Relaxed point defects in BiInO3 (Pna21)

Each is one defect in a periodic cell, named by the atoms that it adds and removes. Nearby atoms may have rearranged, and its site needn't be the most stable one. Unless it was free, the lattice is the bulk crystal's, which may come from another functional.

Zn in place of one In atom (Bi16In15O48Zn, charge -1), loosely relaxed in r2SCAN:
80
Lattice="0 -11.2503 0 5.9649 -5.6251 8.4347 -5.9649 -5.6251 8.4347" pbc="T T T"
In 0.01 -2.809 1.863
O 0.988 -10.282 1.973
Zn 0.046 -8.432 1.966
O 0.977 -4.724 1.969
O 0.279 -13.422 3.9
O -2.701 -11.884 3.914
O 0.283 -7.823 3.919
O -2.707 -6.251 3.928
Bi 2.592 -14.051 4.227
Bi -0.372 -11.241 4.198
Bi 2.564 -8.414 4.187
Bi -0.365 -5.693 4.19
O 1.228 -10.141 5.424
O -1.756 -9.554 5.427
O 1.225 -4.516 5.423
O -1.766 -3.919 5.426
In -0.022 -14.07 6.089
O 1.99 -13.147 6.138
In -2.99 -11.244 6.104
In 2.974 -11.242 6.094
In -0.009 -8.447 6.095
In -2.993 -5.611 6.103
In 2.976 -5.614 6.105
O -3.969 -13.153 6.153
O -0.983 -12.148 6.151
O -3.963 -7.533 6.155
O 1.999 -7.529 6.154
O -0.991 -6.534 6.162
O 2.725 -16.254 8.14
O -3.291 -16.233 8.137
O -0.306 -14.69 8.129
O 5.709 -14.618 8.12
O -3.272 -10.632 8.144
O 2.705 -10.626 8.135
O -0.291 -9.08 8.126
O 5.666 -9.114 8.141
Bi 0.382 -16.84 8.427
Bi 0.379 -11.241 8.446
Bi -2.628 -8.46 8.435
Bi 3.368 -8.458 8.439
Bi -5.618 -16.749 8.505
Bi -2.671 -14.064 8.479
Bi 3.471 -14.07 8.54
Bi -5.616 -11.347 8.526
O -1.233 -12.359 9.645
O -4.214 -7.324 9.642
O 1.745 -7.329 9.638
O -1.238 -6.729 9.614
O -4.241 -12.958 9.704
O 1.749 -12.94 9.68
O 4.737 -12.395 9.737
O 4.727 -6.753 9.655
In -2.988 -16.88 10.315
In 2.986 -16.89 10.313
In 0.005 -14.053 10.309
In -2.979 -11.256 10.321
In 2.986 -11.254 10.326
In -0.001 -8.418 10.308
O 0.981 -15.966 10.369
O -2.001 -14.967 10.384
O 4.029 -15.013 10.404
O 0.978 -10.33 10.372
O -2.004 -9.339 10.368
O 3.957 -9.342 10.383
O 0.276 -19.05 12.342
O -2.695 -17.512 12.339
O -2.703 -11.881 12.349
O 0.283 -13.453 12.354
Bi 2.614 -19.673 12.657
Bi -0.379 -16.871 12.66
Bi 2.616 -14.047 12.652
Bi -0.373 -11.287 12.666
O -1.751 -15.188 13.847
O -1.748 -9.569 13.838
O 1.243 -15.761 13.85
O 1.23 -10.139 13.852
In -0.016 -19.698 14.51
O -0.985 -17.781 14.582
In -0.004 -14.091 14.554
O -0.984 -12.175 14.586

Zn in place of one In atom (Bi16In15O48Zn, charge +1), loosely relaxed in r2SCAN:
80
Lattice="0 -11.2503 0 5.9649 -5.6251 8.4347 -5.9649 -5.6251 8.4347" pbc="T T T"
O 0.965 -10.248 1.949
In 0.002 -2.806 1.921
Zn 0.041 -8.42 2.018
O 0.957 -4.737 1.974
O -2.654 -11.888 3.939
O 0.269 -7.832 3.945
O -2.681 -6.24 3.895
O 0.389 -13.399 3.991
Bi 2.723 -2.88 4.076
Bi -0.329 -11.243 4.239
Bi 2.59 -8.427 4.223
Bi -0.357 -5.682 4.237
O 1.285 -4.491 5.405
O -1.717 -3.925 5.434
O 1.257 -10.198 5.515
O -1.721 -9.582 5.484
In 0.07 -14.105 6.132
In -2.956 -11.268 6.111
In 3.045 -11.268 6.148
In 0.007 -8.448 6.118
In -2.987 -5.595 6.11
In 3.008 -5.598 6.076
O -3.942 -13.172 6.175
O -0.902 -12.185 6.186
O -3.933 -7.529 6.172
O 2.002 -7.508 6.18
O -0.983 -6.532 6.195
O 2.342 -13.3 6.657
O 5.38 -14.643 7.962
O -3.309 -16.224 8.144
O 2.733 -16.074 8.101
O -0.32 -14.729 8.147
O 5.711 -9.07 8.149
O -3.264 -10.633 8.157
O 2.682 -10.558 8.156
O -0.344 -9.079 8.169
Bi 0.342 -16.872 8.442
Bi 0.352 -11.205 8.391
Bi -2.669 -8.436 8.441
Bi 3.387 -8.44 8.419
Bi -5.658 -16.791 8.537
Bi -2.671 -14.079 8.46
Bi 3.395 -14.067 8.544
Bi -5.581 -11.288 8.454
O 4.58 -12.447 9.481
O -4.304 -12.968 9.641
O 1.824 -13.034 9.591
O -1.209 -12.35 9.642
O 1.763 -7.308 9.607
O -1.255 -6.721 9.622
O -4.263 -7.274 9.652
O 4.733 -6.72 9.689
In -3.008 -16.856 10.346
In -0.008 -14.074 10.296
In -2.994 -11.302 10.312
In 2.972 -11.224 10.31
In 0.014 -8.414 10.315
In 2.978 -16.878 10.351
O 0.982 -15.984 10.378
O -2.022 -14.957 10.408
O 4.01 -14.981 10.381
O 0.959 -10.359 10.374
O 3.974 -9.326 10.389
O -2.082 -9.294 10.464
O 0.309 -19.005 12.318
O 0.349 -13.481 12.326
O -2.688 -11.917 12.333
O -2.708 -17.566 12.388
Bi -0.329 -11.303 12.634
Bi 2.666 -19.685 12.67
Bi -0.34 -16.826 12.654
Bi 2.653 -14.055 12.679
O -1.693 -9.595 13.696
O 1.248 -10.124 13.83
O 1.276 -15.756 13.856
O -1.734 -15.174 13.867
In -0.011 -19.677 14.433
O -0.901 -17.734 14.587
In 0.014 -14.071 14.551
O -0.966 -12.158 14.582

Zn in place of one In atom (Bi16In15O48Zn, charge +3), loosely relaxed in r2SCAN:
80
Lattice="0 -11.2503 0 5.9649 -5.6251 8.4347 -5.9649 -5.6251 8.4347" pbc="T T T"
In -0.038 -2.82 1.913
O 0.942 -10.245 1.978
Zn 0.045 -8.397 2.041
O 0.947 -4.739 1.995
O -2.65 -6.253 3.915
O 0.397 -13.385 3.991
O -2.594 -11.892 3.963
O 0.276 -7.818 3.96
Bi 2.692 -2.834 3.973
Bi -0.285 -11.209 4.205
Bi -0.346 -5.682 4.221
Bi 2.624 -8.454 4.264
O 1.353 -4.47 5.342
O -1.728 -3.897 5.418
O 1.322 -10.121 5.492
O -1.713 -9.558 5.465
In 0.098 -14.125 6.12
In -2.977 -11.249 6.098
In 0.022 -8.41 6.135
O 2.035 -7.436 6.141
In -2.972 -5.6 6.1
In 3.043 -5.548 6.075
O -3.933 -13.182 6.16
In 3.055 -11.259 6.204
O -3.932 -7.534 6.162
O -0.958 -6.5 6.22
O -0.817 -12.118 6.26
O 2.353 -13.286 6.71
O 5.333 -14.641 7.897
O -3.377 -16.236 8.116
O 2.74 -16.065 8.097
O -0.337 -14.749 8.122
O -3.294 -10.601 8.125
Bi 0.228 -11.295 8.235
O 2.557 -10.526 8.247
O -0.338 -9.136 8.189
O 5.673 -9.075 8.167
Bi 0.328 -16.877 8.445
Bi -2.71 -14.087 8.439
Bi -2.706 -8.398 8.42
Bi 3.34 -8.436 8.445
Bi -5.618 -11.294 8.47
Bi -5.702 -16.77 8.556
Bi 3.38 -14.055 8.563
O -1.267 -12.373 9.52
O 4.536 -12.437 9.485
O -4.317 -12.955 9.641
O 1.794 -13.033 9.604
O -1.274 -6.714 9.615
O 1.735 -7.356 9.669
O -4.277 -7.286 9.674
O 4.702 -6.732 9.726
In -3.022 -16.839 10.328
In -0.029 -14.058 10.256
In -2.998 -11.287 10.259
In 2.879 -11.247 10.348
In -0.045 -8.43 10.343
In 2.957 -16.873 10.358
O 0.971 -15.971 10.394
O 4.011 -14.983 10.392
O -2.026 -14.95 10.394
O 3.906 -9.348 10.413
O -2.139 -9.263 10.451
O 0.683 -10.49 10.838
O -2.383 -11.878 12.24
O 0.31 -18.937 12.32
O 0.324 -13.271 12.268
O -2.746 -17.534 12.385
Bi 2.69 -19.649 12.621
Bi -0.369 -16.806 12.616
Bi 2.696 -14.062 12.677
Bi -0.301 -11.279 12.669
O -1.561 -9.642 13.504
O 1.262 -15.717 13.793
O 1.181 -10.192 13.759
O -1.746 -15.128 13.905
In -0.006 -19.622 14.408
O -0.907 -17.69 14.583
In 0.029 -14.064 14.586
O -0.918 -12.111 14.586

Zn in place of one In atom (Bi16In15O48Zn, atomic moments summing to 0.9 μB), loosely relaxed in r2SCAN:
80
Lattice="0 -11.2503 0 5.9649 -5.6251 8.4347 -5.9649 -5.6251 8.4347" pbc="T T T"
In 0.015 -2.809 1.887
O 0.989 -10.26 1.961
Zn 0.056 -8.423 2.01
O 0.975 -4.732 1.975
O 0.313 -13.411 3.931
O -2.678 -11.885 3.926
O 0.292 -7.818 3.937
O -2.697 -6.251 3.923
Bi 2.629 -14.055 4.218
Bi -0.357 -11.237 4.22
Bi 2.585 -8.418 4.203
Bi -0.353 -5.679 4.217
O 1.244 -4.518 5.426
O -1.741 -3.923 5.428
O 1.239 -10.153 5.46
O -1.738 -9.561 5.453
In 0.009 -14.078 6.105
In -2.977 -11.252 6.112
In 2.999 -11.243 6.106
In 0.004 -8.441 6.106
In -2.987 -5.605 6.107
In 2.996 -5.61 6.095
O -3.957 -13.161 6.165
O 2.078 -13.196 6.227
O -0.958 -12.157 6.165
O -3.948 -7.532 6.167
O 2.013 -7.52 6.173
O -0.98 -6.527 6.185
O -3.295 -16.223 8.139
O 2.737 -16.168 8.133
O -0.298 -14.704 8.138
O 5.591 -14.651 8.061
O 2.715 -10.622 8.146
O -0.296 -9.08 8.14
O -3.267 -10.636 8.152
O 5.686 -9.098 8.151
Bi 0.365 -16.854 8.432
Bi 0.37 -11.216 8.419
Bi -2.633 -8.459 8.442
Bi 3.38 -8.465 8.43
Bi -5.617 -16.78 8.522
Bi -2.661 -14.064 8.474
Bi -5.591 -11.326 8.505
Bi 3.482 -14.083 8.585
O 1.804 -12.986 9.648
O -1.207 -12.353 9.647
O -4.228 -7.302 9.643
O 1.758 -7.322 9.621
O -1.235 -6.721 9.613
O -4.251 -12.96 9.682
O 4.711 -12.424 9.69
O 4.737 -6.737 9.661
In -2.986 -16.866 10.324
In 2.986 -16.895 10.333
In 0.006 -14.064 10.308
In -2.971 -11.267 10.325
In 2.996 -11.241 10.33
In 0.011 -8.421 10.31
O 0.99 -15.972 10.376
O -2 -14.959 10.393
O 4.048 -15.017 10.416
O 0.985 -10.35 10.369
O -2.01 -9.328 10.391
O 3.97 -9.333 10.39
O 0.297 -19.032 12.329
O 0.314 -13.459 12.344
O -2.686 -11.897 12.347
O -2.694 -17.513 12.351
Bi 2.639 -19.678 12.663
Bi -0.361 -16.856 12.661
Bi 2.634 -14.049 12.675
Bi -0.352 -11.289 12.657
O 1.243 -10.132 13.841
O -1.727 -9.579 13.799
O 1.255 -15.762 13.86
O -1.737 -15.178 13.862
In -0.008 -19.692 14.474
O -0.965 -17.776 14.582
In 0.01 -14.083 14.559
O -0.963 -12.164 14.597

Zn in place of one In atom (Bi16In15O48Zn, charge +2, atomic moments summing to 0.9 μB), loosely relaxed in r2SCAN:
80
Lattice="0 -11.2503 0 5.9649 -5.6251 8.4347 -5.9649 -5.6251 8.4347" pbc="T T T"
In -0.007 -2.804 1.921
O 0.942 -10.261 1.973
Zn 0.035 -8.419 2.012
O 0.935 -4.754 2.004
O -2.635 -11.887 3.939
O 0.306 -7.792 3.931
O -2.644 -6.245 3.89
O 0.39 -13.385 3.991
Bi 2.735 -2.879 4.048
Bi -0.33 -11.244 4.237
Bi 2.606 -8.431 4.227
Bi -0.359 -5.667 4.256
O 1.265 -4.513 5.395
O -1.687 -3.937 5.419
O 1.257 -10.2 5.502
O -1.71 -9.577 5.47
In 0.089 -14.092 6.142
In -2.951 -11.262 6.122
In 3.047 -11.279 6.145
In 0.014 -8.445 6.124
In -2.986 -5.597 6.118
In 3.015 -5.6 6.076
O -3.923 -13.178 6.183
O -0.895 -12.172 6.193
O -3.926 -7.531 6.171
O 2.011 -7.517 6.182
O -0.978 -6.53 6.194
O 2.334 -13.307 6.665
O 5.371 -14.648 7.959
O 2.724 -16.07 8.095
O 2.672 -10.555 8.146
O 5.703 -9.082 8.149
O -3.31 -16.206 8.15
O -0.343 -14.73 8.15
O -3.281 -10.623 8.167
O -0.348 -9.083 8.167
Bi 0.339 -16.875 8.447
Bi -5.597 -11.294 8.444
Bi 0.352 -11.207 8.391
Bi -2.674 -8.429 8.442
Bi 3.382 -8.439 8.421
Bi -5.675 -16.792 8.533
Bi -2.674 -14.072 8.46
Bi 3.387 -14.068 8.54
O 4.575 -12.448 9.469
O -4.307 -12.976 9.637
O 1.822 -13.036 9.591
O -1.219 -12.35 9.638
O 1.762 -7.307 9.608
O -1.259 -6.72 9.628
O -4.268 -7.279 9.654
O 4.723 -6.724 9.679
In -3.015 -16.856 10.346
In 2.976 -16.874 10.347
In -0.012 -14.071 10.3
In -2.999 -11.305 10.314
In 2.97 -11.226 10.303
In 0.014 -8.418 10.314
O 0.976 -15.983 10.381
O 4.006 -14.978 10.385
O -2.048 -14.939 10.427
O 0.957 -10.364 10.378
O 3.969 -9.328 10.394
O -2.092 -9.291 10.473
O 0.325 -19.004 12.32
O 0.355 -13.48 12.328
O -2.684 -11.938 12.332
O -2.697 -17.577 12.385
Bi -0.33 -16.833 12.646
Bi -0.319 -11.302 12.632
Bi 2.672 -19.687 12.666
Bi 2.651 -14.059 12.675
O -1.7 -9.587 13.688
O 1.285 -15.756 13.85
O 1.264 -10.119 13.823
O -1.742 -15.169 13.86
In -0.008 -19.679 14.433
O -0.892 -17.729 14.59
In 0.015 -14.07 14.552
O -0.959 -12.152 14.59
